Relaxed surfaces of SiTe2 (P-3m1)

Miller indices refer to the conventional cell with roughly a = 3.8 Å, c = 6.8 Å. A slab's termination, or an adsorbate's site, needn't be the most stable one. Unless it was free, the lattice is the bulk crystal's, which may come from another functional.

A (0001) slab (2 Si and 4 Te atoms), relaxed in r2SCAN:
6
Lattice="3.7884 0 0 -1.8942 3.2808 0 0 0 24.25" pbc="T T F"
Te 1.894 1.094 6.986
Si 0 0 8.59
Te 0 2.187 10.2
Te 1.894 1.094 14.05
Si 0 0 15.66
Te 0 2.187 17.264

A (0001) slab with H added as an adsorbate (1 H, 6 Si and 12 Te atoms), relaxed in r2SCAN with the first 9 atoms held:
19
Lattice="0 6.5616 0 -5.6825 3.2808 0 0 0 24.25" pbc="T T F"
Te -1.894 1.094 5.736
Te -3.788 4.374 5.736
Te 0 4.374 5.736
Si 0 0 7.34
Si -1.894 3.281 7.34
Si -3.788 6.562 7.34
Te -3.788 2.187 8.95
Te 0 2.187 8.95
Te -1.894 5.468 8.95
Te -1.894 7.273 12.719
Te -3.833 4.48 12.922
Te -5.638 7.761 12.922
H -1.894 2.366 13.501
Si -5.659 3.356 14.508
Si -3.812 6.637 14.508
Si -1.894 3.55 14.652
Te -3.77 2.282 16.085
Te -0.019 2.282 16.085
Te -1.894 5.632 16.157

A (0001) slab with H added as an adsorbate (1 H, 6 Si and 12 Te atoms), relaxed in r2SCAN with the first 9 atoms held:
19
Lattice="0 6.5616 0 -5.6825 3.2808 0 0 0 24.25" pbc="T T F"
Te -1.894 1.094 5.736
Te -3.788 4.374 5.736
Te 0 4.374 5.736
Si 0 0 7.34
Si -1.894 3.281 7.34
Si -3.788 6.562 7.34
Te -3.788 2.187 8.95
Te 0 2.187 8.95
Te -1.894 5.468 8.95
Te 0 4.251 12.722
Te -3.777 4.376 12.791
Te -1.906 7.657 12.791
Si 0 6.354 14.154
Si -1.917 3.271 14.398
Si -3.766 6.551 14.398
Te -3.809 2.244 15.942
Te -1.874 5.525 15.942
Te 0 2.212 16.157
H 0 3.704 16.94

A (0001) slab (6 Si and 12 Te atoms), relaxed in r2SCAN with the first 9 atoms held:
18
Lattice="0 6.5616 0 -5.6825 3.2808 0 0 0 24.25" pbc="T T F"
Te -1.894 1.094 5.736
Te -3.788 4.374 5.736
Te 0 4.374 5.736
Si 0 0 7.34
Si -1.894 3.281 7.34
Si -3.788 6.562 7.34
Te -3.788 2.187 8.95
Te 0 2.187 8.95
Te -1.894 5.468 8.95
Te -1.894 1.098 12.799
Te -3.791 4.385 12.799
Te -5.68 7.665 12.799
Si 0 0.007 14.401
Si -1.894 3.288 14.396
Si -3.789 6.569 14.401
Te -3.786 2.198 15.996
Te -0.002 2.198 15.996
Te -1.894 5.475 15.998

A (0001) slab with O2H added as an adsorbate (1 H, 2 O, 6 Si and 12 Te atoms), relaxed in r2SCAN with the first 9 atoms held:
21
Lattice="0 6.5616 0 -5.6825 3.2808 0 0 0 24.25" pbc="T T F"
Te -1.894 1.094 5.736
Te -3.788 4.374 5.736
Te 0 4.374 5.736
Si 0 0 7.34
Si -1.894 3.281 7.34
Si -3.788 6.562 7.34
Te -3.788 2.187 8.95
Te 0 2.187 8.95
Te -1.894 5.468 8.95
Te -3.663 4.481 12.734
Te -1.862 1.181 12.78
Te -5.637 7.702 12.769
Si -5.481 3.428 14.206
Si -1.828 3.352 14.393
Si -3.744 6.663 14.398
Te -3.782 2.244 15.973
Te -0.003 2.272 15.974
Te -1.853 5.59 16.054
O -3.094 4.675 17.467
H -3.988 5.934 18.546
O -3.148 5.462 18.668

A (0001) slab with O2H added as an adsorbate (1 H, 2 O, 6 Si and 12 Te atoms), relaxed in r2SCAN with the first 9 atoms held:
21
Lattice="0 6.5616 0 -5.6825 3.2808 0 0 0 24.25" pbc="T T F"
Te -1.894 1.094 5.736
Te -3.788 4.374 5.736
Te 0 4.374 5.736
Si 0 0 7.34
Si -1.894 3.281 7.34
Si -3.788 6.562 7.34
Te -3.788 2.187 8.95
Te 0 2.187 8.95
Te -1.894 5.468 8.95
Te -1.789 1.144 12.739
Te -3.755 4.356 12.763
Te -5.672 7.68 12.758
Si -3.617 6.656 14.204
Si -5.626 3.272 14.389
Si -1.857 3.319 14.385
Te -1.888 5.441 15.976
Te -5.624 5.477 16.049
Te -3.793 8.742 15.969
O -1.292 1.48 17.491
O -0.741 1.639 18.809
H -1.158 2.467 19.088
